Relaxed structures from a DFT study of the etch step (*Si)(*SiH)2Si(OH) + H2O(g) + H2O(g) → (*SiH)2Si(OH)2 + *SiH + H2O(g) (H2O breaking the Si-Si back bond, with a second H2O as the proton's relay) on Si(110), with one H on each top Si atom

They can include metastable forms, forms that only their symmetry keeps from distorting, and reference structures, such as a clean host or a free molecule. Many lattices were held, and may come from another functional. Learned potentials proposed many of the starting structures, and made any amorphous part.

A slab (26 H, 2 O and 60 Si atoms), relaxed in r2SCAN+rVV10 with the first 24 atoms held:
88
Lattice="11.531 0 0 0 10.8715 0 0 0 27.5" pbc="T T F"
H 0 0.874 6
H 3.844 0.874 6
H 7.687 0.874 6
H 1.922 3.203 6
H 5.766 3.203 6
H 9.609 3.203 6
H 0 6.309 6
H 3.844 6.309 6
H 7.687 6.309 6
H 1.922 8.639 6
H 5.766 8.639 6
H 9.609 8.639 6
Si 0 0 7.214
Si 3.844 0 7.214
Si 7.687 0 7.214
Si 1.922 4.077 7.214
Si 5.766 4.077 7.214
Si 9.609 4.077 7.214
Si 0 5.436 7.214
Si 3.844 5.436 7.214
Si 7.687 5.436 7.214
Si 1.922 9.513 7.214
Si 5.766 9.513 7.214
Si 9.609 9.513 7.214
Si 0.001 1.359 9.127
Si 3.84 1.357 9.126
Si 7.691 1.357 9.125
Si 1.921 2.72 9.128
Si 5.765 2.707 9.105
Si 9.61 2.719 9.128
Si 0.001 6.794 9.127
Si 3.841 6.797 9.131
Si 7.689 6.798 9.13
Si 1.919 8.155 9.128
Si 5.765 8.152 9.124
Si 9.612 8.154 9.127
Si 1.924 4.081 11.046
Si 5.765 4.077 10.998
Si 9.607 4.082 11.044
Si 0 5.437 11.049
Si 7.684 5.434 11.047
Si 5.765 9.512 11.039
Si 9.616 9.51 11.048
Si 3.84 10.865 11.041
Si 7.691 10.864 11.039
Si 0.001 0.008 11.051
Si 3.846 5.435 11.05
Si 1.917 9.509 11.05
Si 5.764 2.684 12.868
Si 0 1.387 12.963
Si 3.838 1.35 12.96
Si 7.692 1.352 12.955
Si 1.935 2.73 12.968
Si 9.596 2.73 12.965
Si 0.001 6.785 12.976
Si 3.858 6.784 12.98
Si 7.675 6.787 12.973
Si 1.927 8.143 12.967
Si 9.607 8.144 12.964
Si 5.765 8.156 12.958
H 5.767 3.62 14.026
Si 0.001 0.009 14.856
Si 1.95 4.08 14.89
Si 9.579 4.086 14.882
Si 0 5.397 14.875
Si 1.915 9.53 14.865
Si 5.764 9.526 14.863
Si 9.618 9.532 14.863
Si 3.841 10.866 14.878
Si 7.688 10.864 14.869
Si 3.742 5.602 15.016
Si 7.78 5.601 15.005
H 3.252 6.653 15.968
H 8.276 6.651 15.958
H -0.001 0.866 16.081
H 3.845 0.868 16.088
H 7.686 0.866 16.083
H 1.932 3.197 16.094
H 9.588 3.202 16.088
Si 5.758 4.93 16.078
H 11.527 6.271 16.088
H 5.769 8.641 16.074
H 1.885 8.69 16.098
H 9.642 8.692 16.097
O 5.658 3.327 16.444
H 6.127 3.063 17.243
O 5.818 5.666 17.56
H 6.094 6.587 17.583

A slab (26 H, 2 O and 60 Si atoms), relaxed in r2SCAN+rVV10 with the first 24 atoms held:
88
Lattice="11.531 0 0 0 10.8715 0 0 0 27.5" pbc="T T F"
H 0 0.874 6
H 3.844 0.874 6
H 7.687 0.874 6
H 1.922 3.203 6
H 5.766 3.203 6
H 9.609 3.203 6
H 0 6.309 6
H 3.844 6.309 6
H 7.687 6.309 6
H 1.922 8.639 6
H 5.766 8.639 6
H 9.609 8.639 6
Si 0 0 7.214
Si 3.844 0 7.214
Si 7.687 0 7.214
Si 1.922 4.077 7.214
Si 5.766 4.077 7.214
Si 9.609 4.077 7.214
Si 0 5.436 7.214
Si 3.844 5.436 7.214
Si 7.687 5.436 7.214
Si 1.922 9.513 7.214
Si 5.766 9.513 7.214
Si 9.609 9.513 7.214
Si 0 1.36 9.127
Si 3.84 1.358 9.124
Si 7.691 1.357 9.125
Si 1.921 2.719 9.128
Si 5.766 2.708 9.106
Si 9.61 2.72 9.128
Si 0 6.794 9.127
Si 3.842 6.797 9.131
Si 7.689 6.797 9.132
Si 1.919 8.154 9.128
Si 5.766 8.151 9.124
Si 9.612 8.154 9.128
Si 0 0.007 11.05
Si 1.924 4.083 11.043
Si 5.765 4.08 10.999
Si 9.607 4.083 11.044
Si 0 5.439 11.049
Si 1.915 9.508 11.049
Si 5.766 9.509 11.04
Si 9.615 9.508 11.049
Si 3.84 10.859 11.035
Si 7.691 10.862 11.038
Si 3.847 5.437 11.052
Si 7.684 5.437 11.054
Si 3.838 1.349 12.947
Si 5.766 2.681 12.864
Si 7.692 1.348 12.953
Si -0.001 1.386 12.959
Si 1.936 2.727 12.959
Si 9.594 2.727 12.961
Si 0.001 6.786 12.978
Si 3.857 6.788 12.981
Si 7.674 6.79 12.983
Si 1.926 8.147 12.969
Si 9.606 8.146 12.969
Si 5.765 8.161 12.966
H 5.759 3.599 14.036
Si 11.53 0.014 14.855
Si 1.952 4.079 14.877
Si 9.576 4.073 14.883
Si 11.527 5.389 14.872
Si 1.913 9.538 14.867
Si 5.769 9.524 14.876
Si 9.616 9.537 14.866
Si 3.846 10.864 14.863
Si 7.687 10.87 14.874
Si 3.728 5.621 15.026
Si 7.791 5.604 15.019
H 8.311 6.648 15.965
H 3.202 6.664 15.961
H -0.001 0.875 16.077
H 3.845 0.877 16.072
H 7.686 0.88 16.079
H 1.939 3.192 16.083
H 9.596 3.19 16.088
Si 5.759 5.004 16.088
H 0.001 6.259 16.088
H 5.762 8.643 16.084
H 1.888 8.701 16.103
H 9.646 8.697 16.1
O 5.886 3.409 16.498
H 5.098 2.966 16.829
O 5.648 5.952 17.44
H 6.433 6.023 17.992

A slab (26 H, 2 O and 60 Si atoms), relaxed in r2SCAN+rVV10 with the first 24 atoms held:
88
Lattice="11.531 0 0 0 10.8715 0 0 0 27.5" pbc="T T F"
H 0 0.874 6
H 3.844 0.874 6
H 7.687 0.874 6
H 1.922 3.203 6
H 5.766 3.203 6
H 9.609 3.203 6
H 0 6.309 6
H 3.844 6.309 6
H 7.687 6.309 6
H 1.922 8.639 6
H 5.766 8.639 6
H 9.609 8.639 6
Si 0 0 7.214
Si 3.844 0 7.214
Si 7.687 0 7.214
Si 1.922 4.077 7.214
Si 5.766 4.077 7.214
Si 9.609 4.077 7.214
Si 0 5.436 7.214
Si 3.844 5.436 7.214
Si 7.687 5.436 7.214
Si 1.922 9.513 7.214
Si 5.766 9.513 7.214
Si 9.609 9.513 7.214
Si 0 1.36 9.127
Si 3.84 1.359 9.123
Si 7.692 1.359 9.124
Si 1.92 2.72 9.128
Si 5.766 2.71 9.11
Si 9.611 2.72 9.128
Si 0 6.793 9.127
Si 3.842 6.796 9.132
Si 7.69 6.797 9.13
Si 5.766 8.15 9.122
Si 1.919 8.154 9.128
Si 9.613 8.153 9.127
Si 1.923 4.083 11.044
Si 5.765 4.084 11.005
Si 9.608 4.082 11.044
Si 1.914 9.508 11.05
Si 5.766 9.509 11.037
Si 9.617 9.507 11.049
Si 3.839 10.859 11.031
Si 7.692 10.859 11.033
Si 0 0.008 11.051
Si 0 5.44 11.051
Si 3.844 5.438 11.054
Si 7.687 5.437 11.051
Si 3.834 1.348 12.941
Si 7.699 1.343 12.948
Si 5.769 2.67 12.863
Si 0 1.387 12.961
Si 1.934 2.733 12.965
Si 9.596 2.73 12.964
Si 0 6.787 12.981
Si 3.855 6.787 12.984
Si 7.676 6.784 12.98
Si 1.926 8.148 12.971
Si 9.606 8.145 12.969
Si 5.766 8.153 12.955
H 5.768 3.571 14.056
Si 11.53 0.018 14.859
Si 1.95 4.087 14.884
Si 9.574 4.078 14.886
Si 11.524 5.393 14.877
Si 1.911 9.539 14.871
Si 5.771 9.524 14.858
Si 9.619 9.535 14.867
Si 3.847 10.862 14.857
Si 7.691 10.866 14.87
Si 3.74 5.615 15.026
Si 7.776 5.595 15.013
H 8.292 6.65 15.95
H 3.213 6.662 15.96
H 3.868 0.886 16.059
H 7.672 0.88 16.073
H 11.527 0.878 16.081
H 5.229 2.758 16.113
H 1.939 3.196 16.084
H 9.592 3.191 16.088
Si 5.759 4.961 16.121
H 11.522 6.264 16.091
H 5.76 8.647 16.073
H 1.894 8.703 16.106
H 9.644 8.695 16.102
O 5.714 3.403 16.634
O 5.821 5.782 17.546
H 6.217 6.657 17.523

A slab (26 H, 2 O and 60 Si atoms), relaxed in r2SCAN+rVV10 with the first 24 atoms held:
88
Lattice="11.531 0 0 0 10.8715 0 0 0 27.5" pbc="T T F"
H 0 0.874 6
H 3.844 0.874 6
H 7.687 0.874 6
H 1.922 3.203 6
H 5.766 3.203 6
H 9.609 3.203 6
H 0 6.309 6
H 3.844 6.309 6
H 7.687 6.309 6
H 1.922 8.639 6
H 5.766 8.639 6
H 9.609 8.639 6
Si 0 0 7.214
Si 3.844 0 7.214
Si 7.687 0 7.214
Si 1.922 4.077 7.214
Si 5.766 4.077 7.214
Si 9.609 4.077 7.214
Si 0 5.436 7.214
Si 3.844 5.436 7.214
Si 7.687 5.436 7.214
Si 1.922 9.513 7.214
Si 5.766 9.513 7.214
Si 9.609 9.513 7.214
Si 0.001 1.36 9.126
Si 3.84 1.357 9.125
Si 7.691 1.357 9.125
Si 1.922 2.72 9.128
Si 5.765 2.708 9.107
Si 9.61 2.719 9.128
Si 0.001 6.794 9.127
Si 3.841 6.797 9.131
Si 7.689 6.798 9.13
Si 1.919 8.155 9.128
Si 5.765 8.151 9.124
Si 9.612 8.154 9.127
Si 1.924 4.081 11.046
Si 5.765 4.079 11.001
Si 9.607 4.082 11.043
Si 0 5.438 11.049
Si 7.684 5.435 11.047
Si 1.916 9.509 11.05
Si 5.765 9.512 11.038
Si 9.617 9.51 11.047
Si 3.84 10.864 11.04
Si 7.691 10.863 11.038
Si 0.001 0.009 11.051
Si 3.846 5.436 11.05
Si 5.764 2.682 12.872
Si 3.838 1.349 12.958
Si 0 1.387 12.962
Si 7.692 1.351 12.953
Si 1.936 2.729 12.967
Si 9.595 2.73 12.964
Si 0.001 6.785 12.976
Si 3.857 6.785 12.979
Si 7.676 6.789 12.971
Si 1.926 8.144 12.967
Si 9.608 8.145 12.964
Si 5.765 8.156 12.957
H 5.767 3.607 14.04
Si 0.002 0.011 14.855
Si 1.95 4.078 14.888
Si 9.577 4.086 14.881
Si 0 5.396 14.875
Si 1.915 9.531 14.865
Si 5.765 9.526 14.862
Si 9.619 9.533 14.863
Si 3.842 10.866 14.877
Si 7.689 10.864 14.869
Si 3.739 5.603 15.015
Si 7.782 5.606 15.005
H 3.242 6.653 15.963
H 8.287 6.656 15.953
H 0 0.868 16.08
H 3.846 0.871 16.086
H 7.686 0.867 16.081
H 1.932 3.196 16.093
H 9.587 3.202 16.087
Si 5.758 4.954 16.085
H 11.529 6.269 16.088
H 5.77 8.642 16.074
H 1.884 8.691 16.098
H 9.644 8.693 16.097
O 5.664 3.358 16.482
H 6.149 3.107 17.274
H 6.066 6.649 17.549
O 5.814 5.721 17.551

A slab (26 H, 2 O and 60 Si atoms), relaxed in r2SCAN+rVV10 with the first 24 atoms held:
88
Lattice="11.531 0 0 0 10.8715 0 0 0 27.5" pbc="T T F"
H 0 0.874 6
H 3.844 0.874 6
H 7.687 0.874 6
H 1.922 3.203 6
H 5.766 3.203 6
H 9.609 3.203 6
H 0 6.309 6
H 3.844 6.309 6
H 7.687 6.309 6
H 1.922 8.639 6
H 5.766 8.639 6
H 9.609 8.639 6
Si 0 0 7.214
Si 3.844 0 7.214
Si 7.687 0 7.214
Si 1.922 4.077 7.214
Si 5.766 4.077 7.214
Si 9.609 4.077 7.214
Si 0 5.436 7.214
Si 3.844 5.436 7.214
Si 7.687 5.436 7.214
Si 1.922 9.513 7.214
Si 5.766 9.513 7.214
Si 9.609 9.513 7.214
Si 0 1.36 9.126
Si 3.84 1.359 9.123
Si 7.691 1.359 9.124
Si 1.92 2.72 9.127
Si 5.766 2.71 9.111
Si 9.61 2.72 9.128
Si 0 6.793 9.127
Si 3.842 6.796 9.131
Si 7.689 6.796 9.131
Si 5.766 8.15 9.122
Si 1.919 8.154 9.128
Si 9.612 8.153 9.127
Si -0.001 0.007 11.049
Si 1.923 4.083 11.043
Si 5.765 4.086 11.007
Si 9.608 4.082 11.044
Si 1.914 9.509 11.048
Si 5.767 9.507 11.038
Si 9.616 9.507 11.049
Si 3.841 10.858 11.03
Si 7.692 10.859 11.033
Si 0 5.44 11.05
Si 3.843 5.439 11.055
Si 7.687 5.438 11.053
Si 3.835 1.345 12.942
Si 7.699 1.341 12.95
Si 5.77 2.668 12.862
Si 0 1.386 12.959
Si 1.935 2.728 12.96
Si 9.596 2.729 12.963
Si -0.001 6.789 12.979
Si 3.854 6.792 12.983
Si 7.675 6.785 12.983
Si 1.925 8.15 12.97
Si 9.604 8.146 12.97
Si 5.767 8.156 12.96
H 5.767 3.568 14.058
Si 11.529 0.018 14.858
Si 1.951 4.082 14.877
Si 9.575 4.077 14.884
Si 11.527 5.391 14.872
Si 1.912 9.541 14.87
Si 5.77 9.515 14.871
Si 9.619 9.535 14.87
Si 3.851 10.86 14.857
Si 7.687 10.863 14.871
Si 3.742 5.607 15.018
Si 7.791 5.608 15.022
H 3.222 6.646 15.966
H 8.305 6.653 15.961
H 3.868 0.888 16.057
H 7.672 0.883 16.071
H 11.529 0.88 16.078
H 5.341 2.727 16.073
H 1.937 3.193 16.08
H 9.598 3.19 16.086
Si 5.77 4.964 16.097
H 0.001 6.259 16.088
H 5.762 8.637 16.08
H 1.894 8.703 16.104
H 9.648 8.696 16.104
O 5.708 3.408 16.643
O 5.894 5.883 17.459
H 5.276 5.681 18.17

A slab (26 H, 2 O and 60 Si atoms), relaxed in r2SCAN+rVV10 with the first 24 atoms held:
88
Lattice="11.531 0 0 0 10.8715 0 0 0 27.5" pbc="T T F"
H 0 0.874 6
H 3.844 0.874 6
H 7.687 0.874 6
H 1.922 3.203 6
H 5.766 3.203 6
H 9.609 3.203 6
H 0 6.31 6
H 3.844 6.31 6
H 7.687 6.31 6
H 1.922 8.639 6
H 5.766 8.639 6
H 9.609 8.639 6
Si 0 0 7.214
Si 3.844 0 7.214
Si 7.687 0 7.214
Si 1.922 4.077 7.214
Si 5.766 4.077 7.214
Si 9.609 4.077 7.214
Si 0 5.436 7.214
Si 3.844 5.436 7.214
Si 7.687 5.436 7.214
Si 1.922 9.513 7.214
Si 5.766 9.513 7.214
Si 9.609 9.513 7.214
Si 0 1.36 9.127
Si 3.84 1.357 9.126
Si 7.691 1.358 9.124
Si 1.921 2.72 9.129
Si 5.765 2.708 9.106
Si 9.61 2.719 9.128
Si 0 6.794 9.128
Si 3.841 6.796 9.133
Si 7.689 6.797 9.132
Si 1.919 8.154 9.128
Si 5.765 8.15 9.123
Si 9.612 8.154 9.127
Si 1.924 4.083 11.046
Si 5.765 4.08 10.999
Si 9.607 4.084 11.042
Si 5.764 9.509 11.039
Si 9.617 9.508 11.049
Si 3.84 10.862 11.039
Si 7.691 10.858 11.034
Si 0.001 0.007 11.05
Si 0 5.439 11.05
Si 3.847 5.437 11.055
Si 7.684 5.436 11.052
Si 1.917 9.508 11.05
Si 7.693 1.348 12.945
Si 5.766 2.68 12.864
Si 3.839 1.348 12.955
Si 0.002 1.386 12.96
Si 1.938 2.728 12.964
Si 9.596 2.726 12.958
Si 3.857 6.787 12.986
Si 7.673 6.788 12.98
Si 11.53 6.787 12.979
Si 1.925 8.145 12.97
Si 9.604 8.147 12.97
Si 5.765 8.16 12.964
H 5.775 3.599 14.034
Si 0.001 0.014 14.855
Si 1.955 4.075 14.885
Si 9.578 4.079 14.875
Si 0.002 5.389 14.873
Si 1.915 9.536 14.866
Si 5.762 9.523 14.875
Si 9.617 9.539 14.869
Si 3.843 10.869 14.875
Si 7.683 10.865 14.862
Si 3.742 5.604 15.026
Si 7.801 5.62 15.024
H 3.224 6.651 15.967
H 8.329 6.66 15.962
H 0 0.875 16.078
H 3.843 0.878 16.082
H 7.682 0.883 16.07
H 1.931 3.191 16.089
H 9.588 3.191 16.08
Si 5.775 4.989 16.088
H 11.527 6.258 16.09
H 5.772 8.643 16.083
H 1.883 8.697 16.1
H 9.641 8.703 16.105
O 5.651 3.393 16.498
H 6.46 2.896 16.653
O 5.88 5.93 17.444
H 5.121 5.937 18.035

A slab (26 H, 2 O and 60 Si atoms), relaxed in r2SCAN+rVV10 with the first 24 atoms held:
88
Lattice="11.531 0 0 0 10.8715 0 0 0 27.5" pbc="T T F"
H 0 0.874 6
H 3.844 0.874 6
H 7.687 0.874 6
H 1.922 3.203 6
H 5.766 3.203 6
H 9.609 3.203 6
H 0 6.309 6
H 3.844 6.309 6
H 7.687 6.309 6
H 1.922 8.639 6
H 5.766 8.639 6
H 9.609 8.639 6
Si 0 0 7.214
Si 3.844 0 7.214
Si 7.687 0 7.214
Si 1.922 4.077 7.214
Si 5.766 4.077 7.214
Si 9.609 4.077 7.214
Si 0 5.436 7.214
Si 3.844 5.436 7.214
Si 7.687 5.436 7.214
Si 1.922 9.513 7.214
Si 5.766 9.513 7.214
Si 9.609 9.513 7.214
Si 0.001 1.359 9.127
Si 3.84 1.357 9.126
Si 7.691 1.357 9.125
Si 1.922 2.719 9.128
Si 5.765 2.706 9.104
Si 9.61 2.718 9.128
Si 0 6.794 9.127
Si 3.841 6.797 9.131
Si 7.689 6.798 9.13
Si 1.919 8.155 9.128
Si 5.765 8.151 9.124
Si 9.612 8.155 9.127
Si 1.925 4.081 11.046
Si 5.765 4.076 10.995
Si 9.607 4.082 11.043
Si 0 5.437 11.048
Si 7.683 5.434 11.047
Si 5.765 9.512 11.04
Si 9.616 9.51 11.048
Si 3.84 10.864 11.042
Si 7.69 10.863 11.04
Si 0.001 0.008 11.051
Si 3.847 5.435 11.051
Si 1.916 9.509 11.05
Si 5.764 2.684 12.867
Si 3.838 1.35 12.96
Si 0 1.387 12.962
Si 7.691 1.352 12.955
Si 1.936 2.73 12.967
Si 9.595 2.73 12.964
Si 0 6.784 12.976
Si 3.858 6.783 12.981
Si 7.675 6.787 12.973
Si 1.927 8.141 12.967
Si 9.606 8.143 12.964
Si 5.765 8.156 12.959
H 5.769 3.628 14.019
Si 0.001 0.009 14.854
Si 1.95 4.078 14.889
Si 9.578 4.085 14.882
Si 0 5.395 14.875
Si 1.914 9.53 14.864
Si 5.765 9.525 14.865
Si 9.618 9.532 14.861
Si 3.841 10.865 14.878
Si 7.689 10.863 14.87
Si 3.743 5.601 15.018
Si 7.78 5.603 15.007
H 3.251 6.65 15.969
H 8.278 6.653 15.957
H -0.001 0.866 16.079
H 3.843 0.867 16.089
H 7.69 0.864 16.084
H 1.93 3.194 16.093
H 9.588 3.199 16.087
Si 5.759 4.927 16.081
H 11.527 6.269 16.087
H 5.77 8.639 16.076
H 1.883 8.689 16.097
H 9.644 8.693 16.096
O 5.662 3.322 16.436
H 6.173 3.041 17.203
O 5.818 5.656 17.566
H 6.081 6.581 17.59
